Relaxed structures from a DFT study of these cases:
- a 2-atom Co cluster on TiN(111), with a full layer of F in the places of the next N
- a single Co adatom on TiN(111), with a full layer of F in the places of the next N
- a 3-atom Co cluster on TiN(111), with a full layer of F in the places of the next N
- a 4-atom Co cluster on TiN(111), with a full layer of F in the places of the next N
- a 5-atom Co cluster on TiN(111), with a full layer of F in the places of the next N
- a 6-atom Co cluster on TiN(111), with a full layer of F in the places of the next N

They can include metastable forms and reference structures, such as a clean host or a free molecule. Learned potentials proposed many of the starting structures, and made any amorphous part.

A slab (Co3F12N36O12Ti48, net moment 6.1 μB), relaxed in r2SCAN+rVV10 with the first 48 atoms held:
111
Lattice="10.3475 0 0 -5.1737 8.9612 0 0 0 27.9" pbc="T T F"
O 1.725 0 2
O 6.898 0 2
O -0.862 1.494 2
O 4.311 1.494 2
O 1.725 2.987 2
O 6.898 2.987 2
O -0.862 4.481 2
O 4.311 4.481 2
O -3.449 5.974 2
O 1.725 5.974 2
O -0.862 7.468 2
O 4.311 7.468 2
Ti 3.449 0 2.95
Ti 8.623 0 2.95
Ti 0.862 1.494 2.95
Ti 6.036 1.494 2.95
Ti -1.725 2.987 2.95
Ti 3.449 2.987 2.95
Ti 0.862 4.481 2.95
Ti 6.036 4.481 2.95
Ti -1.725 5.974 2.95
Ti 3.449 5.974 2.95
Ti -4.312 7.468 2.95
Ti 0.862 7.468 2.95
N 0 0 4.17
N 5.174 0 4.17
N 2.587 1.494 4.17
N 7.761 1.494 4.17
N 0 2.987 4.17
N 5.174 2.987 4.17
N -2.587 4.481 4.17
N 2.587 4.481 4.17
N 0 5.974 4.17
N 5.174 5.974 4.17
N -2.587 7.468 4.17
N 2.587 7.468 4.17
Ti 1.725 0 5.389
Ti 6.898 0 5.389
Ti -0.862 1.494 5.389
Ti 4.311 1.494 5.389
Ti 1.725 2.987 5.389
Ti 6.898 2.987 5.389
Ti -0.862 4.481 5.389
Ti 4.311 4.481 5.389
Ti -3.449 5.974 5.389
Ti 1.725 5.974 5.389
Ti -0.862 7.468 5.389
Ti 4.311 7.468 5.389
N 3.449 0 6.636
N 8.626 0.001 6.623
N 0.861 1.49 6.623
N 6.035 1.499 6.624
N -1.725 2.988 6.636
N 3.453 2.986 6.622
N 0.858 4.486 6.625
N 6.034 4.478 6.623
N -1.72 5.975 6.624
N 3.45 5.976 6.636
N -4.311 7.47 6.626
N 0.861 7.464 6.624
Ti 5.187 0.001 7.861
Ti 2.584 1.503 7.873
Ti 7.758 1.484 7.873
Ti 0.009 2.986 7.872
Ti 5.169 2.989 7.872
Ti -2.591 4.493 7.865
Ti 2.58 4.469 7.859
Ti -0.002 5.978 7.873
Ti 5.186 5.974 7.876
Ti -2.585 7.457 7.878
Ti 2.584 7.479 7.871
Ti 5.173 8.959 7.862
N 6.904 0.009 9.005
N 1.73 2.975 8.999
N 6.896 5.976 9.012
N 1.71 0.002 9.109
N 4.311 1.518 9.111
N 9.489 1.474 9.11
N 6.883 2.981 9.109
N -0.85 4.497 9.116
N 4.326 4.464 9.101
N 1.704 5.988 9.119
N -0.856 7.452 9.124
N 4.319 7.48 9.112
Ti 3.443 0.01 10.164
Ti 8.555 0.003 10.184
Ti 6.064 1.436 10.176
Ti 0.888 1.562 10.18
Ti -1.722 2.99 10.173
Ti 3.371 3.006 10.188
Ti 0.916 4.394 10.164
Ti 6.081 4.542 10.183
Ti -1.818 5.963 10.181
Ti 3.461 5.955 10.155
Ti -4.277 7.407 10.184
Ti 0.891 7.557 10.164
F 10.344 0 11.366
F 5.17 2.986 11.368
F 0.072 5.931 11.445
F 2.598 1.474 11.469
F 7.759 1.516 11.476
F -0.019 3 11.473
F -2.57 4.459 11.478
F 2.551 4.562 11.528
F 5.144 5.971 11.467
F 2.596 7.367 11.518
F -2.554 7.495 11.479
F 5.082 0.108 11.627
Co 1.254 6.517 13.082
Co 0.262 8.531 13.53
Co 1.564 7.544 15.033

A slab (Co3F12N36O12Ti48, net moment 6.1 μB), relaxed in r2SCAN+rVV10 with the first 48 atoms held:
111
Lattice="10.3475 0 0 -5.1737 8.9612 0 0 0 27.9" pbc="T T F"
O 1.725 0 2
O 6.898 0 2
O -0.862 1.494 2
O 4.311 1.494 2
O 1.725 2.987 2
O 6.898 2.987 2
O -0.862 4.481 2
O 4.311 4.481 2
O -3.449 5.974 2
O 1.725 5.974 2
O -0.862 7.468 2
O 4.311 7.468 2
Ti 3.449 0 2.95
Ti 8.623 0 2.95
Ti 0.862 1.494 2.95
Ti 6.036 1.494 2.95
Ti -1.725 2.987 2.95
Ti 3.449 2.987 2.95
Ti 0.862 4.481 2.95
Ti 6.036 4.481 2.95
Ti -1.725 5.974 2.95
Ti 3.449 5.974 2.95
Ti -4.312 7.468 2.95
Ti 0.862 7.468 2.95
N 0 0 4.17
N 5.174 0 4.17
N 2.587 1.494 4.17
N 7.761 1.494 4.17
N 0 2.987 4.17
N 5.174 2.987 4.17
N -2.587 4.481 4.17
N 2.587 4.481 4.17
N 0 5.974 4.17
N 5.174 5.974 4.17
N -2.587 7.468 4.17
N 2.587 7.468 4.17
Ti 1.725 0 5.389
Ti 6.898 0 5.389
Ti -0.862 1.494 5.389
Ti 4.311 1.494 5.389
Ti 1.725 2.987 5.389
Ti 6.898 2.987 5.389
Ti -0.862 4.481 5.389
Ti 4.311 4.481 5.389
Ti -3.449 5.974 5.389
Ti 1.725 5.974 5.389
Ti -0.862 7.468 5.389
Ti 4.311 7.468 5.389
N 3.446 0.005 6.625
N 0.867 1.492 6.626
N 6.037 1.494 6.637
N 3.448 2.982 6.626
N 8.62 2.989 6.624
N 0.863 4.479 6.633
N 6.039 4.481 6.625
N -1.728 5.971 6.623
N 3.449 5.977 6.624
N 0.867 7.469 6.623
N 6.035 7.467 6.637
N 3.447 8.959 6.625
Ti -0.005 0.009 7.871
Ti 2.586 1.495 7.874
Ti 7.771 1.493 7.874
Ti -0.004 2.974 7.868
Ti 5.168 2.997 7.87
Ti -2.586 4.48 7.869
Ti 2.6 4.477 7.87
Ti -0.007 5.983 7.864
Ti 5.169 5.965 7.873
Ti -2.577 7.47 7.869
Ti 2.587 7.467 7.868
Ti -0.006 8.953 7.869
N 9.477 1.494 9.005
N 4.315 4.489 9.004
N -0.855 7.455 8.995
N 1.731 0.022 9.122
N 4.29 1.497 9.121
N 1.736 2.968 9.129
N 6.913 2.999 9.113
N -0.886 4.483 9.1
N 1.734 5.995 9.1
N 6.905 5.958 9.113
N 4.295 7.463 9.114
N 1.734 8.947 9.113
Ti 0.852 4.503 10.127
Ti 8.665 0.065 10.188
Ti 0.761 1.486 10.176
Ti 6.036 1.493 10.172
Ti 8.656 2.927 10.184
Ti 3.508 3.072 10.175
Ti 5.958 4.475 10.188
Ti 3.485 5.913 10.185
Ti -1.69 6.041 10.182
Ti -4.311 7.468 10.174
Ti 0.787 7.47 10.183
Ti -1.669 8.862 10.166
F -2.579 4.479 11.365
F 2.583 7.464 11.362
F 5.168 0.025 11.485
F 2.633 1.419 11.464
F 7.734 1.498 11.474
F 5.173 2.952 11.49
F 2.485 4.482 11.534
F 0.026 5.921 11.488
F 5.186 5.998 11.472
F -2.605 7.478 11.482
F -5.147 8.949 11.487
F 0.058 3.083 11.581
Co 1.284 3.581 13.21
Co 2.652 1.778 13.448
Co 2.504 3.314 15.056

A slab (Co3F12N36O12Ti48, net moment 1.5 μB), relaxed in r2SCAN+rVV10 with the first 48 atoms held:
111
Lattice="10.3475 0 0 -5.1737 8.9612 0 0 0 27.9" pbc="T T F"
O 1.725 0 2
O 6.898 0 2
O -0.862 1.494 2
O 4.311 1.494 2
O 1.725 2.987 2
O 6.898 2.987 2
O -0.862 4.481 2
O 4.311 4.481 2
O -3.449 5.974 2
O 1.725 5.974 2
O -0.862 7.468 2
O 4.311 7.468 2
Ti 3.449 0 2.95
Ti 8.623 0 2.95
Ti 0.862 1.494 2.95
Ti 6.036 1.494 2.95
Ti -1.725 2.987 2.95
Ti 3.449 2.987 2.95
Ti 0.862 4.481 2.95
Ti 6.036 4.481 2.95
Ti -1.725 5.974 2.95
Ti 3.449 5.974 2.95
Ti -4.312 7.468 2.95
Ti 0.862 7.468 2.95
N 0 0 4.17
N 5.174 0 4.17
N 2.587 1.494 4.17
N 7.761 1.494 4.17
N 0 2.987 4.17
N 5.174 2.987 4.17
N -2.587 4.481 4.17
N 2.587 4.481 4.17
N 0 5.974 4.17
N 5.174 5.974 4.17
N -2.587 7.468 4.17
N 2.587 7.468 4.17
Ti 1.725 0 5.389
Ti 6.898 0 5.389
Ti -0.862 1.494 5.389
Ti 4.311 1.494 5.389
Ti 1.725 2.987 5.389
Ti 6.898 2.987 5.389
Ti -0.862 4.481 5.389
Ti 4.311 4.481 5.389
Ti -3.449 5.974 5.389
Ti 1.725 5.974 5.389
Ti -0.862 7.468 5.389
Ti 4.311 7.468 5.389
N 8.626 0.009 6.619
N 0.867 1.502 6.62
N 6.026 1.492 6.62
N 3.44 2.987 6.621
N 8.616 2.987 6.614
N 0.867 4.473 6.621
N 6.026 4.482 6.619
N -1.721 5.965 6.62
N 3.452 5.98 6.614
N -4.305 7.475 6.619
N 0.868 7.46 6.619
N -1.721 8.956 6.614
Ti 0.008 0.014 7.854
Ti 2.605 1.461 7.858
Ti 7.744 1.511 7.859
Ti -0.037 2.987 7.858
Ti 5.158 2.987 7.854
Ti 2.606 4.513 7.859
Ti 7.743 4.463 7.86
Ti 0.008 5.961 7.854
Ti 5.167 5.996 7.859
Ti -2.564 7.462 7.859
Ti 2.609 7.473 7.859
Ti -0.007 8.938 7.86
N 6.898 0 9.045
N 1.724 2.987 9.041
N -3.45 5.974 9.045
N 1.748 0.008 9.089
N -0.867 1.518 9.089
N 4.292 1.477 9.089
N 6.956 2.986 9.1
N -0.867 4.456 9.089
N 4.293 4.497 9.09
N 1.748 5.966 9.09
N 4.282 7.418 9.099
N -0.892 7.518 9.1
Ti 8.642 0.003 10.118
Ti 6.023 1.508 10.118
Ti 6.024 4.465 10.119
Ti -1.706 5.97 10.118
Ti 0.855 7.449 10.118
Ti -4.319 7.486 10.119
Ti 0.891 1.544 10.239
Ti 3.39 2.987 10.239
Ti 0.892 4.429 10.239
Ti 3.4 0.083 10.379
Ti -1.628 2.986 10.379
Ti 3.401 5.891 10.379
F 7.661 1.361 11.331
F 7.661 4.612 11.331
F 5.338 5.994 11.331
F -2.651 7.315 11.331
F 2.522 7.62 11.331
F 0.164 8.941 11.331
F 5.27 2.987 11.383
F -0.049 6.057 11.382
F 5.125 8.878 11.383
Co 2.379 1.854 12.029
Co 0.416 2.987 12.028
Co 2.379 4.121 12.029
F 3.253 0.337 12.429
F -1.335 2.986 12.429
F 3.255 5.638 12.429

A slab (Co3F12N36O12Ti48, net moment 5.7 μB), relaxed in RPBE with the first 48 atoms held:
111
Lattice="10.3475 0 0 -5.1737 8.9612 0 0 0 27.9" pbc="T T F"
O 1.725 0 2
O 6.898 0 2
O -0.862 1.494 2
O 4.311 1.494 2
O 1.725 2.987 2
O 6.898 2.987 2
O -0.862 4.481 2
O 4.311 4.481 2
O -3.449 5.974 2
O 1.725 5.974 2
O -0.862 7.468 2
O 4.311 7.468 2
Ti 3.449 0 2.95
Ti 8.623 0 2.95
Ti 0.862 1.494 2.95
Ti 6.036 1.494 2.95
Ti -1.725 2.987 2.95
Ti 3.449 2.987 2.95
Ti 0.862 4.481 2.95
Ti 6.036 4.481 2.95
Ti -1.725 5.974 2.95
Ti 3.449 5.974 2.95
Ti -4.312 7.468 2.95
Ti 0.862 7.468 2.95
N 0 0 4.17
N 5.174 0 4.17
N 2.587 1.494 4.17
N 7.761 1.494 4.17
N 0 2.987 4.17
N 5.174 2.987 4.17
N -2.587 4.481 4.17
N 2.587 4.481 4.17
N 0 5.974 4.17
N 5.174 5.974 4.17
N -2.587 7.468 4.17
N 2.587 7.468 4.17
Ti 1.725 0 5.389
Ti 6.898 0 5.389
Ti -0.862 1.494 5.389
Ti 4.311 1.494 5.389
Ti 1.725 2.987 5.389
Ti 6.898 2.987 5.389
Ti -0.862 4.481 5.389
Ti 4.311 4.481 5.389
Ti -3.449 5.974 5.389
Ti 1.725 5.974 5.389
Ti -0.862 7.468 5.389
Ti 4.311 7.468 5.389
N 8.621 0.004 6.658
N 0.862 1.494 6.669
N 6.04 1.493 6.658
N 3.448 2.99 6.659
N 8.623 2.985 6.658
N 0.867 4.481 6.658
N 6.036 4.481 6.669
N -1.727 5.977 6.658
N 3.447 5.971 6.658
N -4.309 7.467 6.658
N 0.862 7.469 6.668
N -1.726 8.958 6.658
Ti 5.168 0.01 7.924
Ti 2.6 1.491 7.918
Ti 7.76 1.498 7.924
Ti -0.003 2.999 7.92
Ti 5.169 2.974 7.919
Ti -2.575 4.479 7.923
Ti 2.587 4.48 7.932
Ti -0.006 5.963 7.917
Ti 5.165 5.982 7.92
Ti -2.59 7.471 7.924
Ti 2.6 7.467 7.917
Ti 5.17 8.949 7.923
N 4.312 1.493 9.097
N -0.862 4.481 9.096
N 4.311 7.468 9.096
N 6.899 0.019 9.186
N 9.477 1.494 9.183
N 1.738 2.995 9.192
N 6.906 2.977 9.183
N 4.298 4.473 9.192
N -3.445 5.982 9.183
N 1.731 5.963 9.179
N -0.878 7.477 9.187
N -3.444 8.949 9.183
Ti 3.476 0.056 10.28
Ti 0.856 1.488 10.268
Ti 5.974 1.498 10.28
Ti 3.48 2.934 10.282
Ti -1.693 3.045 10.276
Ti 0.795 4.487 10.277
Ti 6.044 4.484 10.268
Ti -1.686 5.92 10.277
Ti 3.479 6.036 10.277
Ti 0.867 7.46 10.27
Ti 5.971 7.469 10.276
Ti 3.477 8.901 10.276
F 7.757 1.498 11.522
F 2.59 4.476 11.518
F -2.589 7.472 11.522
F 0.008 0.018 11.622
F 0.014 2.966 11.618
F 7.74 4.483 11.622
F 0.008 5.989 11.616
F 5.185 5.951 11.619
F 2.57 7.469 11.616
F 0.008 8.948 11.612
F 2.519 1.466 11.785
F 5.23 3.033 11.786
Co 2.835 1.805 13.875
Co 4.775 2.926 13.869
Co 3.724 2.511 15.715

A slab (Co3F12N36O12Ti48, net moment 5.7 μB), relaxed in RPBE with the first 48 atoms held:
111
Lattice="10.3475 0 0 -5.1737 8.9612 0 0 0 27.9" pbc="T T F"
O 1.725 0 2
O 6.898 0 2
O -0.862 1.494 2
O 4.311 1.494 2
O 1.725 2.987 2
O 6.898 2.987 2
O -0.862 4.481 2
O 4.311 4.481 2
O -3.449 5.974 2
O 1.725 5.974 2
O -0.862 7.468 2
O 4.311 7.468 2
Ti 3.449 0 2.95
Ti 8.623 0 2.95
Ti 0.862 1.494 2.95
Ti 6.036 1.494 2.95
Ti -1.725 2.987 2.95
Ti 3.449 2.987 2.95
Ti 0.862 4.481 2.95
Ti 6.036 4.481 2.95
Ti -1.725 5.974 2.95
Ti 3.449 5.974 2.95
Ti -4.312 7.468 2.95
Ti 0.862 7.468 2.95
N 0 0 4.17
N 5.174 0 4.17
N 2.587 1.494 4.17
N 7.761 1.494 4.17
N 0 2.987 4.17
N 5.174 2.987 4.17
N -2.587 4.481 4.17
N 2.587 4.481 4.17
N 0 5.974 4.17
N 5.174 5.974 4.17
N -2.587 7.468 4.17
N 2.587 7.468 4.17
Ti 1.725 0 5.389
Ti 6.898 0 5.389
Ti -0.862 1.494 5.389
Ti 4.311 1.494 5.389
Ti 1.725 2.987 5.389
Ti 6.898 2.987 5.389
Ti -0.862 4.481 5.389
Ti 4.311 4.481 5.389
Ti -3.449 5.974 5.389
Ti 1.725 5.974 5.389
Ti -0.862 7.468 5.389
Ti 4.311 7.468 5.389
N 3.449 0 6.668
N 8.626 -0.001 6.658
N 0.862 1.492 6.658
N 6.034 1.496 6.658
N -1.725 2.986 6.668
N 3.452 2.989 6.658
N 0.86 4.485 6.659
N 6.035 4.477 6.658
N -1.721 5.974 6.659
N 3.45 5.975 6.668
N -4.311 7.47 6.659
N 0.861 7.464 6.66
Ti 0 0 7.921
Ti 2.586 1.504 7.919
Ti 7.757 1.482 7.92
Ti 0.009 2.989 7.922
Ti 5.171 2.985 7.927
Ti -2.59 4.489 7.92
Ti 2.58 4.475 7.921
Ti -0.003 5.976 7.929
Ti 5.185 5.974 7.918
Ti -2.586 7.458 7.927
Ti 2.583 7.476 7.924
Ti 0.009 8.96 7.921
N 6.898 0.002 9.101
N 1.728 2.983 9.095
N 6.895 5.975 9.097
N 1.719 0 9.183
N -0.855 1.483 9.179
N 4.318 1.506 9.18
N 6.885 2.982 9.182
N -0.855 4.491 9.187
N 4.318 4.471 9.179
N 1.707 5.982 9.197
N -0.856 7.454 9.2
N 4.316 7.479 9.178
Ti 3.447 0.01 10.269
Ti 8.566 0.003 10.276
Ti 0.889 1.546 10.276
Ti 6.066 1.45 10.274
Ti -1.722 2.985 10.27
Ti 3.391 2.988 10.275
Ti 0.9 4.409 10.268
Ti 6.064 4.536 10.277
Ti -1.804 5.964 10.27
Ti 3.459 5.973 10.269
Ti 6.057 7.413 10.275
Ti 0.9 7.533 10.272
F 0 0.002 11.521
F 5.174 2.984 11.53
F 2.6 1.476 11.62
F 7.763 1.51 11.619
F -0.013 2.994 11.624
F -2.575 4.467 11.621
F 2.586 4.496 11.618
F 5.157 5.972 11.617
F -2.574 7.483 11.606
F 2.591 7.451 11.613
F -0.001 5.927 11.665
F 5.152 0.052 11.781
Co 0.035 6.289 13.782
Co -0.01 8.526 13.859
Co 0.041 7.346 15.668

A slab (Co4F12N36O12Ti48, net moment 9.4 μB), relaxed in r2SCAN+rVV10 with the first 48 atoms held:
112
Lattice="10.3475 0 0 -5.1737 8.9612 0 0 0 27.9" pbc="T T F"
O 1.725 0 2
O 6.898 0 2
O -0.862 1.494 2
O 4.311 1.494 2
O 1.725 2.987 2
O 6.898 2.987 2
O -0.862 4.481 2
O 4.311 4.481 2
O -3.449 5.974 2
O 1.725 5.974 2
O -0.862 7.468 2
O 4.311 7.468 2
Ti 3.449 0 2.95
Ti 8.623 0 2.95
Ti 0.862 1.494 2.95
Ti 6.036 1.494 2.95
Ti -1.725 2.987 2.95
Ti 3.449 2.987 2.95
Ti 0.862 4.481 2.95
Ti 6.036 4.481 2.95
Ti -1.725 5.974 2.95
Ti 3.449 5.974 2.95
Ti -4.312 7.468 2.95
Ti 0.862 7.468 2.95
N 0 0 4.17
N 5.174 0 4.17
N 2.587 1.494 4.17
N 7.761 1.494 4.17
N 0 2.987 4.17
N 5.174 2.987 4.17
N -2.587 4.481 4.17
N 2.587 4.481 4.17
N 0 5.974 4.17
N 5.174 5.974 4.17
N -2.587 7.468 4.17
N 2.587 7.468 4.17
Ti 1.725 0 5.389
Ti 6.898 0 5.389
Ti -0.862 1.494 5.389
Ti 4.311 1.494 5.389
Ti 1.725 2.987 5.389
Ti 6.898 2.987 5.389
Ti -0.862 4.481 5.389
Ti 4.311 4.481 5.389
Ti -3.449 5.974 5.389
Ti 1.725 5.974 5.389
Ti -0.862 7.468 5.389
Ti 4.311 7.468 5.389
N 3.451 0.004 6.635
N 8.626 0 6.625
N 0.862 1.494 6.621
N 6.034 1.499 6.625
N -1.722 2.99 6.635
N 3.454 2.988 6.625
N 0.861 4.485 6.625
N 6.037 4.48 6.621
N -1.719 5.976 6.625
N 3.451 5.977 6.635
N -4.312 7.473 6.624
N 0.861 7.467 6.621
Ti 0.002 0.01 7.869
Ti 2.576 1.507 7.872
Ti 7.756 1.482 7.868
Ti 0.018 2.984 7.871
Ti 5.179 2.998 7.868
Ti -2.593 4.493 7.871
Ti 2.582 4.468 7.868
Ti 0.005 5.981 7.872
Ti 5.19 5.97 7.871
Ti -2.593 7.458 7.869
Ti 2.574 7.478 7.871
Ti 0.014 8.959 7.872
N 1.724 2.986 9.031
N 6.898 5.972 9.026
N 1.723 8.96 9.025
N 1.713 0.007 9.097
N -0.854 1.485 9.1
N 4.315 1.508 9.113
N 6.88 2.992 9.093
N -0.851 4.489 9.12
N 4.322 4.473 9.098
N 1.714 5.976 9.104
N -0.851 7.458 9.098
N 4.32 7.483 9.108
Ti 8.556 0.019 10.18
Ti 6.082 1.444 10.181
Ti 0.894 1.531 10.168
Ti 3.394 2.998 10.176
Ti 8.594 2.971 10.159
Ti 0.905 4.444 10.176
Ti 6.063 4.533 10.178
Ti -1.79 5.995 10.181
Ti 3.457 5.978 10.159
Ti -4.259 7.421 10.181
Ti 0.89 7.522 10.178
Ti -1.73 8.945 10.173
F 0.001 0.009 11.366
F 5.157 0.01 11.448
F 2.601 1.483 11.446
F 5.172 2.993 11.366
F 0.006 5.976 11.363
F 7.779 1.522 11.486
F -0.072 2.967 11.545
F -2.565 4.461 11.45
F 5.149 5.985 11.455
F 2.608 7.446 11.453
F -2.575 7.489 11.479
F 2.656 4.544 11.579
Co 0.209 3.174 13.574
Co 2.237 4.505 13.59
Co 0.532 4.898 14.978
Co 1.838 2.857 15.066

A slab (Co4F12N36O12Ti48, net moment 9.7 μB), relaxed in r2SCAN+rVV10 with the first 48 atoms held:
112
Lattice="10.3475 0 0 -5.1737 8.9612 0 0 0 27.9" pbc="T T F"
O 1.725 0 2
O 6.898 0 2
O -0.862 1.494 2
O 4.311 1.494 2
O 1.725 2.987 2
O 6.898 2.987 2
O -0.862 4.481 2
O 4.311 4.481 2
O -3.449 5.974 2
O 1.725 5.974 2
O -0.862 7.468 2
O 4.311 7.468 2
Ti 3.449 0 2.95
Ti 8.623 0 2.95
Ti 0.862 1.494 2.95
Ti 6.036 1.494 2.95
Ti -1.725 2.987 2.95
Ti 3.449 2.987 2.95
Ti 0.862 4.481 2.95
Ti 6.036 4.481 2.95
Ti -1.725 5.974 2.95
Ti 3.449 5.974 2.95
Ti -4.312 7.468 2.95
Ti 0.862 7.468 2.95
N 0 0 4.17
N 5.174 0 4.17
N 2.587 1.494 4.17
N 7.761 1.494 4.17
N 0 2.987 4.17
N 5.174 2.987 4.17
N -2.587 4.481 4.17
N 2.587 4.481 4.17
N 0 5.974 4.17
N 5.174 5.974 4.17
N -2.587 7.468 4.17
N 2.587 7.468 4.17
Ti 1.725 0 5.389
Ti 6.898 0 5.389
Ti -0.862 1.494 5.389
Ti 4.311 1.494 5.389
Ti 1.725 2.987 5.389
Ti 6.898 2.987 5.389
Ti -0.862 4.481 5.389
Ti 4.311 4.481 5.389
Ti -3.449 5.974 5.389
Ti 1.725 5.974 5.389
Ti -0.862 7.468 5.389
Ti 4.311 7.468 5.389
N 3.453 -0.001 6.624
N 8.623 -0.001 6.633
N 0.862 1.496 6.623
N 6.034 1.491 6.623
N -1.722 2.988 6.623
N 3.448 2.988 6.634
N 0.861 4.479 6.624
N 6.034 4.484 6.624
N -1.723 5.974 6.633
N 3.451 5.974 6.625
N 0.861 7.469 6.625
N 6.035 7.464 6.623
Ti 2.581 1.484 7.873
Ti 7.753 1.503 7.871
Ti 0.001 2.987 7.869
Ti 5.184 2.988 7.872
Ti 2.579 4.491 7.877
Ti 7.754 4.472 7.873
Ti 0.014 5.974 7.877
Ti 5.172 5.975 7.872
Ti -2.592 7.477 7.873
Ti 2.58 7.456 7.875
Ti -5.161 8.96 7.871
Ti 0.003 8.96 7.87
N 6.895 2.988 9.032
N 1.723 5.974 9.042
N -3.447 8.959 9.033
N 6.889 0 9.101
N -0.853 1.51 9.09
N 4.32 1.479 9.096
N 1.713 2.987 9.102
N -0.854 4.471 9.102
N 4.314 4.492 9.102
N 6.882 5.974 9.096
N -0.853 7.474 9.1
N 4.316 7.458 9.104
Ti 8.633 0.021 10.156
Ti 0.892 1.443 10.173
Ti 6.064 1.539 10.177
Ti 3.454 2.976 10.165
Ti 8.562 2.989 10.172
Ti 6.063 4.434 10.178
Ti 0.888 4.521 10.18
Ti -1.737 5.973 10.167
Ti 3.402 5.97 10.177
Ti 0.881 7.429 10.177
Ti -4.283 7.513 10.177
Ti -1.778 8.956 10.176
F 5.175 0.002 11.373
F 2.597 1.505 11.449
F -0.015 2.967 11.371
F 5.171 5.976 11.375
F 10.326 0.004 11.454
F 7.775 1.477 11.456
F 5.153 2.986 11.452
F 2.616 4.426 11.479
F -2.58 4.494 11.452
F -0.048 5.976 11.458
F -2.575 7.451 11.453
F 2.631 7.557 11.515
Co 2.345 6.967 13.562
Co 2.285 4.693 13.932
Co 0.351 5.971 14.107
Co 0.249 3.691 14.156

A slab (Co4F12N36O12Ti48, net moment 9.8 μB), relaxed in r2SCAN+rVV10 with the first 48 atoms held:
112
Lattice="10.3475 0 0 -5.1737 8.9612 0 0 0 27.9" pbc="T T F"
O 1.725 0 2
O 6.898 0 2
O -0.862 1.494 2
O 4.311 1.494 2
O 1.725 2.987 2
O 6.898 2.987 2
O -0.862 4.481 2
O 4.311 4.481 2
O -3.449 5.974 2
O 1.725 5.974 2
O -0.862 7.468 2
O 4.311 7.468 2
Ti 3.449 0 2.95
Ti 8.623 0 2.95
Ti 0.862 1.494 2.95
Ti 6.036 1.494 2.95
Ti -1.725 2.987 2.95
Ti 3.449 2.987 2.95
Ti 0.862 4.481 2.95
Ti 6.036 4.481 2.95
Ti -1.725 5.974 2.95
Ti 3.449 5.974 2.95
Ti -4.312 7.468 2.95
Ti 0.862 7.468 2.95
N 0 0 4.17
N 5.174 0 4.17
N 2.587 1.494 4.17
N 7.761 1.494 4.17
N 0 2.987 4.17
N 5.174 2.987 4.17
N -2.587 4.481 4.17
N 2.587 4.481 4.17
N 0 5.974 4.17
N 5.174 5.974 4.17
N -2.587 7.468 4.17
N 2.587 7.468 4.17
Ti 1.725 0 5.389
Ti 6.898 0 5.389
Ti -0.862 1.494 5.389
Ti 4.311 1.494 5.389
Ti 1.725 2.987 5.389
Ti 6.898 2.987 5.389
Ti -0.862 4.481 5.389
Ti 4.311 4.481 5.389
Ti -3.449 5.974 5.389
Ti 1.725 5.974 5.389
Ti -0.862 7.468 5.389
Ti 4.311 7.468 5.389
N 3.449 0 6.623
N 8.622 0.003 6.625
N 0.862 1.496 6.627
N 6.038 1.494 6.623
N -1.724 2.987 6.624
N 3.45 2.989 6.626
N 0.864 4.481 6.623
N 6.036 4.482 6.628
N -1.725 5.976 6.626
N 3.451 5.974 6.623
N -4.311 7.468 6.622
N 0.862 7.469 6.627
Ti 5.172 0.006 7.868
Ti 2.591 1.491 7.876
Ti 7.758 1.499 7.877
Ti -0.002 2.995 7.873
Ti 5.177 2.982 7.873
Ti -2.583 4.477 7.871
Ti 2.586 4.484 7.87
Ti 0.001 5.968 7.876
Ti 5.173 5.98 7.877
Ti -2.59 7.471 7.872
Ti 2.591 7.465 7.871
Ti 5.175 8.957 7.869
N 6.9 0.004 9.089
N 4.311 1.493 9.068
N 9.48 1.498 9.094
N 1.723 2.991 9.089
N 6.9 2.983 9.085
N -0.86 4.481 9.072
N 4.31 4.483 9.092
N -3.449 5.979 9.093
N 1.728 5.971 9.077
N -0.864 7.472 9.088
N 4.316 7.462 9.065
N -3.447 8.958 9.077
Ti 3.447 0.02 10.171
Ti 0.869 1.482 10.169
Ti 6.014 1.498 10.167
Ti -1.721 3.006 10.169
Ti 3.454 2.971 10.17
Ti 0.854 4.492 10.17
Ti 6.037 4.473 10.167
Ti -1.712 5.969 10.163
Ti 3.444 5.992 10.171
Ti 0.872 7.46 10.168
Ti 6.022 7.483 10.172
Ti 3.464 8.932 10.166
F -0.002 0.01 11.44
F 2.582 1.498 11.436
F 7.772 1.472 11.38
F 0.01 2.985 11.419
F 5.165 2.992 11.435
F 2.589 4.48 11.407
F -0.005 5.982 11.44
F 5.179 5.97 11.418
F -2.583 7.465 11.409
F 2.579 7.469 11.444
F 0.001 8.951 11.418
F -2.589 4.529 11.521
Co 7.797 3.835 13.597
Co 8.518 1.741 14.217
Co 6.272 2.305 14.39
Co 6.932 0.129 14.515
